Relaxed crystal structures

MgZr4N5 (R-3m), relaxed in r2SCAN:
{"group": "R-3m", "cell": {"a": 3.224, "c": 39.39}, "sites": [["Mg", "3a", 0, 0, 0], ["Zr", "6c", 0, 0, 0.2006], ["Zr", "6c", 0, 0, 0.3982], ["N", "6c", 0, 0, 0.0986], ["N", "6c", 0, 0, 0.2995], ["N", "3b", 0, 0, 0.5]]}
